Relaxed structures: In0.4375Ga0.5625As/In0.125Al0.625Ga0.25As on In0.5Al0.5As(001)

Each layer is strained to the substrate's lattice, and an alloy is one quasirandom cell.

Bulk In0.125Al0.625Ga0.25As, strained in its (001) plane (10 Al, 16 As, 4 Ga and 2 In atoms), relaxed in r2SCAN+rVV10:
32
Lattice="8.3099 0 0 0 8.3099 0 0 0 11.0975" pbc="T T T"
Ga 4.174 0.016 0.724
In 8.296 0.02 0.718
Ga 4.173 4.14 0.719
Al 8.293 4.137 0.713
As 6.235 4.142 2.113
As 2.078 4.157 2.085
As 2.173 -0.001 2.166
As 6.14 0.007 2.195
Al 2.096 2.092 3.486
Al 6.216 2.09 3.492
Al 2.095 6.219 3.49
Al 6.215 6.216 3.498
As 8.299 2.076 4.827
As 4.167 2.092 4.852
As 0.001 6.233 4.852
As 4.154 6.221 4.877
Ga 4.17 0.015 6.225
Al 8.296 0.013 6.215
Al 4.167 4.144 6.223
Al 8.293 4.141 6.212
As 2.084 4.055 7.519
As 6.234 0.001 7.629
As 2.075 0.095 7.55
As 6.219 4.153 7.601
Al 2.094 2.093 8.992
Al 6.219 2.093 8.996
In 2.093 6.217 8.99
Ga 6.213 6.217 8.997
As 0.002 2.175 10.318
As 4.157 2.077 10.4
As 8.213 6.138 10.406
As 4.245 6.234 10.481

A superlattice of the two layers (15 Al, 48 As, 20 Ga and 13 In atoms), relaxed in r2SCAN:
96
Lattice="8.3099 0 0 0 8.3099 0 0 0 34.0623" pbc="T T T"
Ga 4.169 4.175 0.782
In 8.292 4.173 0.76
Ga 4.17 8.283 0.791
In 8.294 8.289 0.761
As 2.177 4.243 2.194
As 2.166 8.222 2.218
As 6.144 0.003 2.284
As 6.128 4.154 2.26
Ga 2.13 6.217 3.638
Ga 6.184 6.218 3.636
In 2.122 2.092 3.682
Ga 6.175 2.094 3.655
As 8.307 6.152 4.941
As 8.191 2.173 5.059
As 4.161 6.232 5.072
As 4.266 2.075 5.192
Ga 4.186 4.191 6.486
Ga 8.265 4.201 6.46
Ga 4.196 8.272 6.494
In 8.273 8.279 6.486
As 2.079 4.159 7.785
As 2.186 0.004 7.875
As 6.215 4.265 7.905
As 6.125 8.21 7.994
In 2.144 2.104 9.419
In 6.178 2.103 9.425
In 2.133 6.212 9.414
Ga 6.177 6.218 9.416
As 8.203 6.232 10.779
As 0.007 2.078 10.901
As 4.264 6.218 10.98
As 4.162 2.086 11.103
Ga 4.196 4.19 12.415
In 8.268 4.195 12.405
Ga 4.197 8.269 12.422
In 8.271 8.268 12.405
As 2.183 4.272 13.8
As 2.173 8.192 13.824
As 6.123 4.157 13.931
As 6.139 8.306 13.952
In 2.124 2.09 15.25
Ga 6.168 2.091 15.31
Ga 2.136 6.217 15.286
Ga 6.179 6.218 15.312
As 0.009 6.138 16.587
As 8.22 2.175 16.66
As 4.151 6.232 16.75
As 4.226 2.074 16.82
Ga 4.165 4.17 18.145
Al 8.295 4.175 18.084
In 8.3 8.29 18.087
Ga 4.167 8.292 18.153
As 2.061 4.158 19.491
As 6.247 4.183 19.508
As 2.156 8.306 19.576
As 6.155 8.284 19.593
Al 2.087 2.092 20.888
Al 6.223 2.092 20.86
Al 2.087 6.217 20.903
Al 6.222 6.218 20.929
As 4.174 2.093 22.237
As 8.29 2.076 22.225
As 0.005 6.231 22.274
As 4.149 6.219 22.287
Ga 4.17 0.019 23.628
Al 8.295 0.016 23.62
Al 4.169 4.138 23.627
Al 8.293 4.136 23.619
As 2.083 4.051 24.925
As 6.237 0.001 25.036
As 2.072 0.097 24.956
As 6.222 4.15 25.008
Al 2.089 2.091 26.399
Al 6.225 2.091 26.404
In 2.089 6.216 26.4
Ga 6.222 6.216 26.407
As 0.004 2.172 27.74
As 4.158 2.076 27.788
As 8.214 6.137 27.84
As 4.248 6.233 27.882
Ga 4.178 0.022 29.213
Ga 4.176 4.131 29.208
Al 8.294 4.129 29.244
In 8.299 0.025 29.256
As 2.103 4.149 30.595
As 6.213 4.123 30.625
As 2.203 0.004 30.68
As 6.116 0.025 30.711
Al 2.142 2.093 32.01
Al 6.175 2.092 32.048
Al 2.14 6.215 31.99
Al 6.182 6.213 31.974
As 8.304 6.232 33.213
As 0.012 2.075 33.264
As 4.176 6.218 33.43
As 4.149 2.088 33.485
